Relaxed point defects in Bi3VO7 (P-1)

Each is one defect in a periodic cell, named by the atoms that it adds and removes. Nearby atoms may have rearranged, and its site needn't be the most stable one. Unless it was free, the lattice is the bulk crystal's, which may come from another functional.

Bi in place of one O atom (Bi25O55V8, charge -1), relaxed in r2SCAN:
88
Lattice="5.5054 -8.5269 0.0891 5.9641 8.5668 0.0122 0.7191 2.1506 14.0241" pbc="T T T"
Bi 7.15 -1.145 0.695
Bi 1.938 -1.509 0.819
O 9.559 -2.379 0.877
O 4.471 -2.249 0.866
O 3.25 0.362 1.21
O 5.858 0.643 1.217
Bi 5.602 -7.864 1.261
O 8.486 0.473 1.342
O 5.031 3.478 1.325
O 5.325 -4.846 1.381
Bi 7.125 2.298 1.861
V 4.678 5.04 1.944
V 4.441 -3.553 2.019
Bi 1.784 2.724 2.126
O 8.802 4.537 2.44
O 6.123 5.698 2.647
O 2.327 -1.154 3.047
Bi 4.365 -0.044 3.001
O 7.29 -1.203 3.09
Bi 9.501 -0.309 3.15
O 3.53 4.876 3.235
O 5.126 -3.034 3.521
O 3.208 1.674 3.762
O 5.994 1.861 3.774
O 8.936 1.644 3.865
O 6.104 -5.846 4.093
Bi 7.603 5.944 4.345
Bi 7.137 -2.693 4.556
Bi 4.457 3.041 4.914
Bi 10.119 3.149 4.894
O 6.023 7.294 5.253
O 8.764 -1.328 5.527
Bi 1.353 0.987 5.466
O 3.066 -1.24 5.615
O 5.901 -1.113 5.586
Bi 7.11 0.966 5.602
O 7.53 3.211 6.054
O 2.316 2.93 6.193
O 5.067 1.512 6.307
O 10.819 1.657 6.257
V 4.684 6.798 6.319
V 4.487 -1.659 6.482
O 4.73 5.155 6.538
O 4.618 -3.314 6.596
O 7.426 5.593 7.537
O 7.441 -3.147 7.616
V 7.6 3.943 7.64
O 1.343 0.563 7.717
V 7.523 -4.788 7.817
O 7.182 0.727 7.898
O 10.027 -0.913 7.968
O 4.452 -0.943 8.089
O 9.117 3.591 8.368
Bi 10.797 1.21 8.596
Bi 5.12 1.262 8.581
O 6.102 -5.275 8.739
O 6.355 3.349 8.748
O 3.346 3.355 8.75
Bi 2.082 -0.886 9.143
Bi 7.804 -0.923 9.152
Bi 4.601 -3.814 9.635
Bi 4.874 4.815 9.704
O 6.317 8.534 10.143
O 3.281 0.539 10.234
O 9.044 0.398 10.311
O 6.267 0.217 10.392
O 10.007 3.091 10.764
O 8.572 -2.659 10.864
O 4.592 3.221 11.04
Bi 7.894 2.043 11.056
Bi 2.525 2.31 11.13
O 9.074 5.99 11.135
O 6.326 5.49 11.3
O 6.066 -3.64 11.639
Bi 5.365 8.42 12.121
V 7.522 -2.86 12.238
V 7.72 5.903 12.217
Bi 5.193 -0.19 12.298
O 11.846 1.723 12.476
O 7.137 -1.287 12.829
O 6.349 1.528 12.829
O 3.596 1.577 12.844
O 9.076 1.601 12.824
O 7.373 7.464 12.881
Bi 10.471 3.392 12.972
O 2.817 4.678 13.27
O 8.009 4.687 13.394
Bi 5.03 3.27 13.474

Bi in place of one O atom (Bi25O55V8, charge +2, atomic moments summing to 0.8 μB), loosely relaxed in r2SCAN:
88
Lattice="5.5054 -8.5269 0.0891 5.9641 8.5668 0.0122 0.7191 2.1506 14.0241" pbc="T T T"
O 9.671 -2.382 0.705
Bi 1.405 -1.061 0.748
Bi 7.237 -1.01 0.654
O 4.982 3.375 1.056
O 4.461 -2.234 1.242
O 2.904 0.59 1.208
O 5.815 0.617 1.226
O 5.614 -7.903 1.321
O 4.629 -5.063 1.269
O 8.66 0.619 1.252
V 4.664 4.934 1.735
Bi 6.928 2.389 1.754
Bi 6.828 -6.22 2.135
V 4.553 -3.67 2.242
O 6.109 5.43 2.526
O 7.636 -1.061 3.049
O 1.985 -1.026 3.034
Bi 4.007 -0.052 2.963
O 3.447 4.744 2.952
Bi 9.681 -0.063 3.062
O 5.953 -3.74 3.247
O 3.169 -3.802 3.255
O 3.014 1.77 3.637
O 5.914 2.054 3.684
O 5.686 -6.726 3.857
O 8.822 1.676 3.908
Bi 7.496 5.945 4.36
Bi 7.447 -2.569 4.535
Bi 4.295 3.157 4.705
Bi 10.122 3.031 5.025
O 3.102 -1.352 5.39
O 5.849 -1.218 5.376
O 8.882 -0.945 5.442
Bi 7.046 0.985 5.399
O 6.13 7.515 5.36
Bi 1.396 0.914 5.556
O 2.088 3.201 6.026
O 4.898 1.561 6.071
O 7.854 3.065 6.14
O 4.704 5.38 6.284
V 4.727 7.035 6.304
V 4.478 -1.729 6.365
O 10.891 1.57 6.416
O 4.572 -3.369 6.629
O 7.465 -2.904 7.548
O 7.648 5.492 7.541
V 7.501 -4.567 7.69
V 7.677 3.847 7.713
O 1.473 0.556 7.838
O 6.985 0.618 7.785
O 4.324 -0.897 7.908
O 10.105 -0.837 8.038
Bi 4.934 1.398 8.183
O 3.374 3.482 8.524
O 6.105 -5.101 8.642
O 6.213 3.374 8.568
Bi 10.951 1.282 8.687
O 9 3.411 8.764
Bi 7.885 -0.809 9.098
Bi 2.143 -0.914 9.226
Bi 4.684 -3.681 9.565
Bi 4.849 4.799 9.757
O 3.438 0.485 10.225
O 9.035 0.628 10.294
O 6.585 8.794 10.382
O 6.48 -2.829 10.65
O 6.735 5.358 10.946
Bi 5.605 0.477 11.134
Bi 8.424 2.517 11.108
O 4.471 3.194 11.052
O 10.467 3.357 11.059
Bi 2.336 2.167 11.188
O 9.074 -2.483 11.512
O 3.43 -2.424 11.46
V 7.486 -2.851 12.057
V 7.824 5.793 12.204
Bi 5.362 8.391 12.229
O 7.383 -4.401 12.796
O 6.53 1.697 12.782
O 3.499 1.526 12.929
O 9.392 1.67 12.867
O 6.614 10.057 12.882
O 7.286 7.213 12.994
O 6.809 -1.645 13.125
Bi 4.611 -1.252 13.216
O 8.026 4.48 13.283
Bi 5.017 3.174 13.378
Bi 10.888 3.266 13.519

Bi in place of one O atom (Bi25O55V8, charge +4, atomic moments summing to 0.8 μB), loosely relaxed in r2SCAN:
88
Lattice="5.5054 -8.5269 0.0891 5.9641 8.5668 0.0122 0.7191 2.1506 14.0241" pbc="T T T"
Bi 1.488 -1.114 0.598
O 3.922 -2.436 0.657
Bi 7.162 -1.158 0.666
O 4.341 6.174 0.837
O 5.662 -7.939 1.153
O 4.853 -5.119 1.215
O 8.673 0.48 1.215
O 2.968 0.557 1.221
O 5.856 0.552 1.217
O 5.05 3.38 1.21
V 4.269 -3.643 1.826
Bi 6.821 -6.285 1.927
Bi 7.063 2.214 1.884
V 4.544 4.848 1.924
O 3.059 4.555 2.784
O 8.811 4.581 2.805
O 5.467 -3.02 2.921
O 1.931 -1.132 2.927
Bi 9.768 -0.223 2.936
O 7.711 -1.11 3.001
Bi 4.022 -0.154 2.992
O 5.727 5.263 3.14
O 5.874 1.695 3.711
O 5.631 -6.816 3.779
O 8.755 1.492 3.757
O 3.027 1.559 3.855
Bi 7.179 -2.66 4.247
Bi 7.54 5.877 4.279
Bi 9.983 2.985 4.555
Bi 4.447 2.956 4.653
O 5.808 -1.049 5.323
O 3.03 -0.929 5.353
O 6.014 7.424 5.419
O 8.84 -1.197 5.456
Bi 1.335 0.894 5.517
Bi 7.072 0.94 5.595
O 7.816 3.197 6.079
O 4.282 -3.161 6.197
O 2.243 3.194 6.181
V 4.389 -1.455 6.262
O 5.101 1.716 6.295
V 4.642 6.919 6.326
O 10.79 1.971 6.416
O 4.474 5.135 6.573
V 3.001 4.329 7.257
Bi 5.422 -4.71 7.353
O 7.354 5.62 7.431
O 7.311 -3.052 7.625
V 7.743 4.016 7.628
O 1.342 0.493 7.841
O 4.365 -0.827 7.882
O 9.971 -0.804 7.942
O 7.096 0.569 7.851
O 9.308 3.91 8.432
Bi 5.175 1.355 8.567
O 3.367 3.557 8.725
O 6.527 3.371 8.755
Bi 10.834 1.009 8.938
Bi 2.189 -0.925 9.172
Bi 7.722 -0.878 9.291
Bi 5.091 4.873 9.88
O 3.337 0.562 10.236
Bi 4.684 -3.591 10.262
O 9.053 0.487 10.284
O 6.332 8.303 10.307
O 6.279 0.316 10.394
Bi 2.579 2.356 11.048
O 4.607 3.215 11.061
O 10.067 3.204 11.11
O 8.86 -2.558 11.153
Bi 7.983 2.148 11.202
O 6.667 5.222 11.376
O 3.365 -2.366 11.467
O 6.294 -3.634 11.755
Bi 5.136 -0.119 12.283
V 7.673 -2.754 12.4
V 7.892 5.812 12.427
Bi 5.398 8.257 12.387
O 6.527 10.016 12.739
O 7.126 -1.208 12.903
O 6.343 1.549 12.899
O 9.187 1.499 12.897
O 3.526 1.684 12.864
O 7.34 7.261 13.144
Bi 10.714 3.174 13.428
Bi 5.028 3.312 13.526
O 8.248 4.559 13.518
O 2.829 4.806 13.549

Bi in place of one V atom (Bi25O56V7, charge -2), loosely relaxed in r2SCAN:
88
Lattice="5.5054 -8.5269 0.0891 5.9641 8.5668 0.0122 0.7191 2.1506 14.0241" pbc="T T T"
Bi 1.452 -1.084 0.5
Bi 7.203 -1.075 0.63
O 4.093 -2.384 0.752
O 9.56 -2.414 0.767
O 5.008 -5.091 1.097
O 4.966 3.368 1.075
O 2.999 0.501 1.159
O 5.86 0.609 1.183
O 5.703 -7.922 1.266
O 8.66 0.626 1.305
V 4.404 -3.671 1.842
V 4.494 4.871 1.773
Bi 6.883 -6.264 1.931
Bi 6.958 2.324 1.857
O 8.934 4.497 2.722
O 5.815 5.392 2.742
O 3.136 4.562 2.823
O 2.012 -1.185 2.917
Bi 4.073 -0.212 2.896
O 5.572 -3.16 3.024
O 7.731 -1.059 3.041
Bi 9.774 -0.048 3.005
O 3.092 1.476 3.708
O 5.878 1.779 3.692
O 5.689 -6.647 3.765
O 8.857 1.648 3.877
Bi 7.533 5.794 4.206
Bi 7.326 -2.626 4.325
Bi 4.244 2.961 4.817
Bi 10.125 3.058 4.881
O 3.206 -1.568 5.298
O 6.025 7.061 5.299
O 5.89 -1.181 5.437
O 8.797 -1.177 5.53
Bi 1.362 0.848 5.462
Bi 7.067 0.93 5.518
O 2.291 2.74 5.877
O 7.919 3.077 6.138
O 5.076 1.596 6.241
O 10.877 1.677 6.309
V 4.658 6.765 6.339
V 4.524 -1.769 6.377
O 4.356 5.121 6.623
O 4.824 -3.4 6.657
Bi 7.374 -4.217 7.624
O 7.74 5.482 7.58
V 7.759 3.829 7.733
O 4.233 -0.864 7.845
O 1.425 0.573 7.772
O 7.1 0.571 7.782
O 10.285 -0.974 7.946
Bi 5.14 1.242 8.496
Bi 10.919 1.327 8.619
O 6.308 3.361 8.627
O 9.056 3.369 8.759
O 3.305 3.497 8.896
O 6.03 -5.276 8.969
O 6.64 -2.582 8.973
Bi 2.123 -0.855 9.212
Bi 7.897 -0.815 9.278
Bi 4.913 4.83 9.676
Bi 4.789 -3.617 9.816
O 3.385 0.615 10.174
O 6.271 0.197 10.315
O 6.517 8.812 10.303
O 9.242 0.688 10.499
Bi 2.546 2.431 10.877
O 8.791 -2.526 11.136
Bi 8.211 2.403 11.108
O 4.611 3.273 11.072
O 10.155 3.368 11.239
O 6.627 5.449 11.212
O 3.265 -2.181 11.357
O 6.149 -3.41 11.665
Bi 5.358 8.491 12.13
Bi 5.207 -0.13 12.217
V 7.855 5.972 12.304
V 7.587 -2.733 12.354
O 3.53 1.651 12.797
O 6.463 10.174 12.846
O 6.344 1.569 12.86
O 7.185 -1.162 12.955
O 9.167 1.752 12.974
O 7.288 7.422 13.052
Bi 4.997 3.28 13.39
Bi 10.683 3.391 13.419
O 2.697 4.688 13.43
O 8.251 4.695 13.416

Bi in place of one V atom (Bi25O56V7, charge -1, atomic moments summing to 0.9 μB), loosely relaxed in r2SCAN:
88
Lattice="5.5054 -8.5269 0.0891 5.9641 8.5668 0.0122 0.7191 2.1506 14.0241" pbc="T T T"
Bi 1.458 -1.079 0.517
Bi 7.213 -1.081 0.631
O 9.584 -2.435 0.745
O 4.032 -2.393 0.751
O 4.958 -5.102 1.121
O 4.996 3.364 1.103
O 2.982 0.501 1.167
O 5.867 0.597 1.2
O 5.695 -7.911 1.251
O 8.685 0.606 1.277
V 4.496 4.868 1.782
Bi 6.87 -6.253 1.937
V 4.373 -3.668 1.853
Bi 6.97 2.31 1.857
O 8.923 4.528 2.786
O 3.123 4.557 2.81
O 5.787 5.418 2.775
Bi 4.042 -0.237 2.907
O 5.577 -3.133 2.984
O 1.969 -1.16 2.95
O 7.747 -1.063 3.009
Bi 9.794 -0.05 2.992
O 3.113 1.48 3.707
O 5.93 1.799 3.714
O 5.699 -6.65 3.771
O 8.869 1.644 3.869
Bi 7.506 5.809 4.242
Bi 7.311 -2.622 4.297
Bi 4.272 2.951 4.808
Bi 10.127 3.062 4.888
O 3.207 -1.567 5.299
O 5.887 -1.15 5.399
O 5.996 7.078 5.429
O 8.779 -1.158 5.476
Bi 1.357 0.821 5.455
Bi 7.096 0.942 5.509
O 2.332 2.695 5.9
O 7.947 3.089 6.149
O 5.115 1.614 6.252
O 10.89 1.679 6.32
V 4.544 -1.754 6.364
V 4.565 6.788 6.367
O 4.864 -3.381 6.64
O 4.253 5.138 6.609
Bi 7.415 -4.287 7.58
O 7.708 5.5 7.571
V 7.772 3.851 7.738
O 4.259 -0.86 7.841
O 1.383 0.523 7.759
O 7.146 0.563 7.818
O 10.017 -0.957 8.012
Bi 5.137 1.244 8.498
Bi 10.921 1.336 8.623
O 6.33 3.363 8.641
O 9.091 3.442 8.76
O 6.801 -2.527 8.88
O 3.337 3.453 8.869
O 6.072 -5.295 8.992
Bi 2.131 -0.864 9.214
Bi 7.885 -0.762 9.332
Bi 4.912 4.827 9.66
Bi 4.81 -3.667 9.836
O 3.38 0.627 10.158
O 6.244 0.225 10.341
O 6.502 8.779 10.3
O 9.163 0.665 10.433
Bi 2.547 2.44 10.879
O 8.796 -2.42 11.1
Bi 8.168 2.406 11.137
O 4.592 3.313 11.091
O 10.152 3.336 11.208
O 6.641 5.427 11.18
O 3.287 -2.246 11.327
O 6.197 -3.429 11.64
Bi 5.173 -0.113 12.245
Bi 5.421 8.428 12.175
V 7.608 -2.699 12.34
V 7.868 5.929 12.274
O 3.53 1.656 12.801
O 6.341 1.576 12.861
O 9.176 1.724 12.94
O 6.481 10.144 12.857
O 7.151 -1.161 12.969
O 7.304 7.391 13.026
Bi 4.996 3.288 13.409
Bi 10.696 3.356 13.42
O 8.236 4.643 13.372
O 2.744 4.738 13.41

Bi in place of one V atom (Bi25O56V7, charge -3, atomic moments summing to 0.9 μB), loosely relaxed in r2SCAN:
88
Lattice="5.5054 -8.5269 0.0891 5.9641 8.5668 0.0122 0.7191 2.1506 14.0241" pbc="T T T"
Bi 1.426 -1.125 0.461
O 3.742 -2.596 0.593
O 9.68 -2.373 0.831
Bi 7.267 -1.03 0.754
O 4.965 3.353 1.044
O 4.945 -5.142 1.183
O 2.934 0.45 1.188
O 5.924 0.637 1.216
O 5.666 -7.911 1.251
O 8.716 0.652 1.303
V 4.335 -3.667 1.796
V 4.493 4.841 1.796
Bi 6.912 -6.296 1.927
Bi 6.946 2.382 1.868
O 5.602 -2.856 2.673
O 3.092 4.536 2.767
O 5.795 5.216 2.85
O 3.058 -4.003 2.916
O 1.855 -1.227 2.909
Bi 9.927 0.028 2.964
O 7.846 -1.01 3.112
Bi 3.901 -0.381 3.065
O 5.948 1.962 3.733
O 5.685 -6.697 3.764
O 3.085 1.449 3.753
O 8.893 1.651 3.862
Bi 7.174 -2.562 4.301
Bi 7.479 5.805 4.326
Bi 4.219 2.989 4.811
Bi 10.12 3.042 4.918
O 3.184 -1.445 5.126
O 5.782 -1.074 5.213
O 5.879 7.126 5.24
Bi 1.342 0.848 5.5
Bi 7.04 0.886 5.465
O 8.595 -1.421 5.815
O 2.218 2.763 5.912
O 7.979 3.071 6.137
O 5.079 1.625 6.214
O 10.837 1.617 6.33
V 4.475 -1.782 6.372
V 4.632 6.702 6.398
O 5.065 -3.389 6.518
O 4.6 5.04 6.692
O 8.035 5.506 7.486
Bi 7.381 -4.166 7.606
O 7.07 0.555 7.746
V 7.845 3.853 7.707
O 4.182 -0.758 7.85
O 1.428 0.563 7.788
O 4.836 7.497 7.908
Bi 5.123 1.244 8.458
Bi 10.931 1.311 8.636
O 6.373 3.479 8.591
O 9.095 3.304 8.736
O 6.036 -5.264 8.902
O 3.308 3.513 8.908
O 6.604 -2.574 9.014
Bi 2.175 -0.858 9.207
Bi 7.88 -0.809 9.253
Bi 4.921 4.837 9.67
Bi 4.782 -3.648 9.811
O 3.407 0.638 10.173
O 6.313 0.242 10.315
O 6.548 8.836 10.32
O 9.241 0.649 10.519
Bi 2.572 2.463 10.871
Bi 8.196 2.352 11.147
O 4.634 3.304 11.107
O 6.71 5.537 11.108
O 8.765 -2.487 11.161
O 10.147 3.32 11.212
O 3.354 -2.161 11.368
O 6.153 -3.491 11.652
Bi 5.376 8.492 12.116
Bi 5.167 -0.127 12.193
V 7.903 5.987 12.263
V 7.557 -2.748 12.361
O 3.51 1.645 12.793
O 6.465 10.187 12.826
O 7.084 -1.217 12.991
O 6.31 1.525 12.953
O 9.174 1.732 12.992
O 7.332 7.423 13.037
O 8.239 4.671 13.332
Bi 10.682 3.394 13.397
Bi 4.999 3.233 13.48
O 2.675 4.693 13.453

Po in place of one Bi atom (Bi23O56PoV8, charge +1), loosely relaxed in r2SCAN:
88
Lattice="5.5054 -8.5269 0.0891 5.9641 8.5668 0.0122 0.7191 2.1506 14.0241" pbc="T T T"
O 3.807 -2.483 0.723
Bi 1.479 -1.085 0.665
Bi 7.212 -1.056 0.74
O 4.267 6.165 0.735
O 5.072 3.419 1.109
O 2.97 0.553 1.229
O 8.71 0.583 1.242
O 5.904 0.656 1.226
O 5.65 -7.894 1.292
O 4.849 -5.124 1.267
Bi 6.788 -6.196 1.88
V 4.382 -3.587 1.9
Bi 6.992 2.381 1.861
V 4.64 4.916 1.857
O 5.757 -2.895 2.68
O 5.984 5.382 2.833
O 3.296 4.65 2.918
O 1.974 -1.072 3.006
Bi 3.975 -0.112 3.04
Bi 9.774 -0.053 3.005
O 3.167 -3.836 3.124
O 7.758 -1.009 3.056
O 8.859 1.676 3.837
O 5.927 2.012 3.766
O 5.773 -6.541 3.893
O 3.064 1.602 3.906
Bi 7.304 -2.592 4.351
Bi 7.54 5.964 4.403
Bi 4.358 3.052 4.865
Bi 10.037 3.111 4.912
O 6.097 7.51 5.349
O 3.097 -1.136 5.401
O 5.856 -1.118 5.368
O 8.84 -1.265 5.466
Po 1.267 1.015 5.534
Bi 7.069 0.961 5.547
O 2.024 2.993 6.12
O 7.867 3.109 6.148
V 4.475 -1.612 6.349
O 5.089 1.621 6.294
O 10.854 1.628 6.345
V 4.73 6.904 6.324
O 4.495 -3.264 6.447
O 4.894 5.264 6.435
O 7.343 -3.079 7.592
O 7.656 5.513 7.605
O 1.394 0.592 7.719
V 7.729 3.865 7.746
V 7.46 -4.71 7.804
O 7.149 0.617 7.829
O 4.382 -0.888 7.953
O 10.089 -0.885 8.007
Bi 5.16 1.263 8.574
O 3.371 3.466 8.629
Bi 10.848 1.227 8.698
O 6.364 3.351 8.745
O 9.116 3.446 8.687
O 6.136 -5.232 8.834
Bi 2.155 -0.879 9.169
Bi 7.841 -0.862 9.234
Bi 4.645 -3.753 9.783
Bi 4.893 4.81 9.767
O 3.365 0.536 10.257
O 9.1 0.533 10.295
O 6.49 8.718 10.287
O 6.282 0.211 10.362
O 9.026 6.073 11.031
O 8.806 -2.492 11.138
Bi 8.143 2.235 11.13
Bi 2.433 2.253 11.086
O 4.453 3.222 11.066
O 10.166 3.237 11.109
O 6.159 -3.32 11.463
O 6.401 5.214 11.451
V 7.807 5.82 12.242
V 7.548 -2.737 12.305
Bi 5.195 -0.171 12.253
Bi 5.456 8.373 12.254
O 6.543 10.116 12.821
O 6.291 1.547 12.897
O 3.469 1.628 12.877
O 9.214 1.633 12.912
O 7.391 7.351 12.933
O 7.11 -1.217 12.998
Bi 4.962 3.26 13.411
Bi 10.685 3.297 13.423
O 2.542 4.621 13.375
O 8.354 4.662 13.383

Po in place of one Bi atom (Bi23O56PoV8, charge -1), loosely relaxed in r2SCAN:
88
Lattice="5.5054 -8.5269 0.0891 5.9641 8.5668 0.0122 0.7191 2.1506 14.0241" pbc="T T T"
O 3.574 -2.772 0.587
Bi 1.475 -1.143 0.728
O 9.562 -2.466 0.782
Bi 7.189 -1.053 0.764
O 3.154 0.299 1.143
O 11.28 0.279 1.295
O 8.62 0.642 1.295
O 4.941 3.368 1.266
O 5.022 -5.079 1.427
O 5.853 0.633 1.356
V 4.742 4.987 1.83
V 4.31 -3.564 1.892
Bi 6.971 2.369 1.883
Po 6.915 -5.837 2.344
O 6.318 5.542 2.311
O 5.495 -2.494 2.562
O 2.021 -1.013 3.022
O 7.737 -1.04 3.017
Bi 4.071 -0.027 3.012
Bi 9.817 -0.03 3.023
O 3.143 -3.876 3.153
O 3.792 4.989 3.28
O 3.059 1.811 3.685
O 5.664 -6.617 3.829
O 8.814 1.702 3.844
O 5.955 2.108 3.817
Bi 7.256 -2.652 4.235
Bi 7.501 5.941 4.283
Bi 4.326 3.093 4.95
Bi 10.013 3.056 4.995
O 5.991 7.406 5.304
O 3.066 -1.379 5.429
O 5.831 -1.197 5.392
O 8.723 -1.368 5.509
Bi 7.039 0.895 5.549
Bi 1.291 0.858 5.562
O 2.03 3.059 6.1
O 5.014 1.493 6.247
O 7.897 3.043 6.2
O 10.784 1.535 6.333
V 4.645 6.841 6.319
V 4.474 -1.733 6.377
O 4.816 5.2 6.515
O 4.603 -3.376 6.565
O 7.585 5.499 7.569
O 7.386 -3.076 7.741
V 7.439 -4.731 7.792
O 1.361 0.484 7.776
O 7.115 0.579 7.815
V 7.703 3.858 7.765
O 4.346 -0.944 7.946
O 10.044 -0.907 7.985
Bi 5.099 1.189 8.553
Bi 10.826 1.197 8.64
O 3.322 3.338 8.623
O 6.302 3.32 8.679
O 6.079 -5.279 8.769
O 9.047 3.51 8.787
Bi 2.105 -0.95 9.211
Bi 7.835 -0.853 9.273
Bi 4.858 4.816 9.637
Bi 4.728 -3.754 9.834
O 3.305 0.524 10.23
O 6.388 8.597 10.231
O 6.171 0.122 10.306
O 9.053 0.595 10.33
Bi 2.439 2.297 11.041
O 4.468 3.3 11.032
O 6.62 5.389 10.966
O 10.233 3.236 11.126
O 8.975 -2.342 11.161
Bi 8.227 2.367 11.199
O 6.438 -3.51 11.316
O 3.3 -2.446 11.263
Bi 5.134 -0.158 12.23
V 7.799 5.799 12.158
Bi 5.379 8.37 12.174
V 7.678 -2.736 12.262
O 6.578 10.07 12.686
O 3.479 1.666 12.799
O 7.034 -1.272 12.923
O 6.283 1.525 12.928
O 7.248 7.233 12.937
O 9.265 1.645 12.959
O 8.003 4.485 13.233
O 2.749 4.707 13.344
Bi 4.947 3.254 13.417
Bi 10.82 3.182 13.578

Po in place of one Bi atom (Bi23O56PoV8, atomic moments summing to 0.9 μB), loosely relaxed in r2SCAN:
88
Lattice="5.5054 -8.5269 0.0891 5.9641 8.5668 0.0122 0.7191 2.1506 14.0241" pbc="T T T"
Bi 1.479 -1.072 0.63
O 3.838 -2.456 0.742
Bi 7.218 -1.06 0.728
O 9.73 -2.353 0.861
O 5.078 3.435 1.141
O 4.841 -5.122 1.226
O 2.967 0.55 1.226
O 5.907 0.645 1.226
O 5.658 -7.893 1.302
O 8.71 0.559 1.252
Bi 6.789 -6.189 1.886
V 4.355 -3.609 1.895
Bi 6.989 2.364 1.876
V 4.611 4.924 1.881
O 5.705 -2.976 2.757
O 3.257 4.635 2.929
O 5.924 5.421 2.885
O 1.971 -1.085 2.999
Bi 3.973 -0.123 3.034
Bi 9.752 -0.097 3.019
O 3.094 -3.892 3.06
O 7.733 -1.039 3.062
O 8.868 1.65 3.841
O 5.931 1.994 3.763
O 5.796 -6.487 3.883
O 3.068 1.605 3.866
Bi 7.282 -2.619 4.381
Bi 7.523 5.976 4.415
Bi 4.333 3.051 4.882
Bi 10.034 3.127 4.887
O 8.843 -1.283 5.441
O 3.101 -1.124 5.391
O 5.847 -1.112 5.359
O 6.076 7.458 5.396
Bi 7.059 0.956 5.537
Po 1.307 1.09 5.549
O 2.145 2.955 6.102
O 7.872 3.113 6.131
V 4.469 -1.619 6.339
O 5.085 1.612 6.285
O 10.892 1.7 6.347
V 4.703 6.87 6.335
O 4.466 -3.275 6.402
O 4.813 5.221 6.487
O 7.214 -3.008 7.636
O 7.659 5.506 7.618
O 1.409 0.601 7.719
V 7.739 3.853 7.736
V 7.511 -4.65 7.836
O 7.151 0.609 7.819
O 4.364 -0.907 7.948
O 10.042 -0.897 7.988
Bi 5.153 1.249 8.567
Bi 10.898 1.299 8.687
O 6.364 3.331 8.71
O 9.117 3.424 8.685
O 3.365 3.405 8.8
O 6.119 -5.275 8.927
Bi 2.166 -0.878 9.175
Bi 7.868 -0.874 9.205
Bi 4.711 -3.792 9.744
Bi 4.904 4.796 9.735
O 3.38 0.548 10.248
O 6.271 0.199 10.349
O 9.109 0.545 10.31
O 6.491 8.711 10.284
Bi 2.508 2.33 11.004
O 8.817 -2.535 11.106
Bi 8.143 2.245 11.115
O 4.548 3.228 11.099
O 10.141 3.256 11.118
O 9.045 6.133 11.051
O 6.432 5.285 11.423
O 6.164 -3.331 11.462
Bi 5.206 -0.169 12.232
V 7.828 5.856 12.245
Bi 5.478 8.386 12.221
V 7.563 -2.749 12.28
O 6.523 10.131 12.825
O 6.299 1.539 12.9
O 3.488 1.648 12.863
O 9.185 1.66 12.919
O 7.135 -1.22 12.958
O 7.391 7.381 12.955
Bi 4.979 3.257 13.41
Bi 10.665 3.301 13.411
O 2.561 4.615 13.352
O 8.358 4.671 13.371

Po in place of one Bi atom (Bi23O56PoV8, charge -3), loosely relaxed in r2SCAN:
88
Lattice="5.5054 -8.5269 0.0891 5.9641 8.5668 0.0122 0.7191 2.1506 14.0241" pbc="T T T"
O 3.703 -2.54 0.596
O 9.52 -2.495 0.713
Bi 1.531 -1.216 0.669
Bi 7.323 -1.05 0.879
O 4.733 -5.179 0.98
O 2.996 0.431 1.108
O 4.953 3.341 1.185
O 5.691 -7.992 1.293
O 5.907 0.615 1.26
O 8.788 0.638 1.306
V 4.339 -3.686 1.729
V 4.624 4.924 1.788
Bi 6.767 -6.219 1.853
Bi 6.912 2.33 2.025
O 5.78 -3.047 2.422
O 6.133 5.517 2.374
O 2.075 -1.175 2.934
O 3.18 -3.957 2.982
Bi 3.955 0.027 3.019
O 7.764 -0.925 3.106
Bi 9.965 0.21 3.105
O 3.524 4.815 3.112
O 2.876 1.813 3.424
O 5.397 -6.561 3.509
O 8.718 1.823 3.844
O 5.815 1.876 3.859
Bi 7.504 5.827 4.241
Bi 7.302 -2.596 4.322
Bi 10.121 3.022 5
Bi 4.215 2.989 5.135
O 6.017 7.255 5.171
O 3.273 -1.87 5.32
O 8.779 -1.519 5.626
O 5.91 -1.198 5.557
Bi 7.224 0.975 5.616
Po 1.942 1.101 5.567
O 7.822 3.18 6.176
O 7.562 -4.228 6.281
O 10.073 1.345 6.277
V 4.811 6.717 6.288
V 4.549 -1.838 6.452
O 5.36 1.721 6.464
O 5.033 5.069 6.468
O 4.809 -3.425 6.896
O 1.459 0.632 7.708
O 7.742 5.487 7.726
V 7.717 3.836 7.797
V 7.333 -4.281 7.946
O 4.228 -0.859 7.9
O 7.253 0.623 7.923
O 4.875 7.485 7.886
Bi 10.838 1.218 8.328
O 6.908 -2.752 8.552
Bi 5.231 1.184 8.619
O 3.295 3.709 8.597
O 6.033 -5.272 8.668
O 6.352 3.331 8.803
O 9.08 3.341 8.753
Bi 2.125 -0.875 9.146
Bi 8.039 -0.842 9.299
Bi 4.684 -3.727 9.69
Bi 4.905 4.784 9.792
O 3.39 0.483 10.239
O 6.317 -0.031 10.334
O 6.609 8.841 10.342
O 9.274 0.651 10.415
Bi 2.278 2.112 11.046
O 4.396 3.184 11.018
O 9.007 6.115 11.03
Bi 8.281 2.357 11.134
O 8.873 -2.454 11.207
O 10.198 3.361 11.165
O 6.196 -3.321 11.383
O 6.46 5.094 11.506
Bi 5.395 8.474 12.133
Bi 5.176 -0.239 12.241
V 7.551 -2.776 12.286
V 7.831 5.819 12.271
O 3.432 1.543 12.783
O 6.244 1.483 12.848
O 6.534 10.142 12.788
O 7.334 7.324 12.941
O 7.086 -1.301 13.042
O 9.234 1.728 12.968
Bi 4.926 3.172 13.298
O 2.511 4.507 13.285
O 8.469 4.716 13.417
Bi 10.703 3.371 13.489
